Crystal record: SrGaAlTeSe3 (Aem2)

This crystal was modelled from SrInAlTe4 (P4/nbm; itself a constructed crystal) by replacing 75% of the Te by Se in an ordered pattern, then replacing In by Ga.

Method
Structure relaxed by r2SCAN in our DFT code. Also run on that structure: the hybrid HSE06 (VASP). Relaxed separately: PBEsol (our DFT code).

Computing times, on virtual CPUs of a shared AMD EPYC server
Method | k-points | One run
r2SCAN (our DFT code) | 4×4×4 | 1.8 min on 1 CPU
PBEsol (our DFT code) | 4×4×4 | 58 s on 1 CPU
r2SCAN+D3(BJ)-ATM+SOC (our DFT code) | 4×4×4 | 1.9 min on 4 CPUs
HISS (our DFT code) | 2×2×2 | 94 s on 1 CPU
HSE06 (VASP) | 2×2×2 | not given
One run is the wall time to compute the 14-atom cell from scratch, at fixed geometry with those k-points, plus any analysis of its bands, orbitals and charges, which differs between methods.

Spin-orbit coupling is left out of the properties listed below, though the crystal holds Te.

Properties
Property | r2SCAN | HSE06 | PBEsol
Band gap (eV) | 1.89 | 2.35 | 1.32
Formation energy (eV/atom) | −1.237 | n/a | −1.039
Volume per atom (Å³) | 28.89 | n/a | 27.55
Mean static permittivity | 10.3 | n/a | 11.5
Bulk modulus (GPa) | n/a | n/a | 31
Harmonic-mean electron mass (m_e) | 0.334 | n/a | 0.302

In r2SCAN the gap is indirect; the valence edge is mainly Se p and Te p; the conduction edge is mainly Ga s and Se p.

Stability
At 0 K, r2SCAN finds no imaginary vibration at the zone centre.

Structure
data_SrGaAlTeSe3
_symmetry_space_group_name_H-M 'Aem2'
_symmetry_Int_Tables_number 39
_cell_length_a 6.357
_cell_length_b 11.194
_cell_length_c 11.37
_cell_angle_alpha 90
_cell_angle_beta 90
_cell_angle_gamma 90
loop_
_atom_site_label
_atom_site_fract_x
_atom_site_fract_y
_atom_site_fract_z
Al1 0.0014 0.25 0.7522
Sr1 0 0 0.4957
Ga1 0.5111 0.25 0.2581
Se1 0.2402 0.0844 0.7528
Te1 0.2616 0.25 0.0752
Se2 0.2442 0.25 0.4132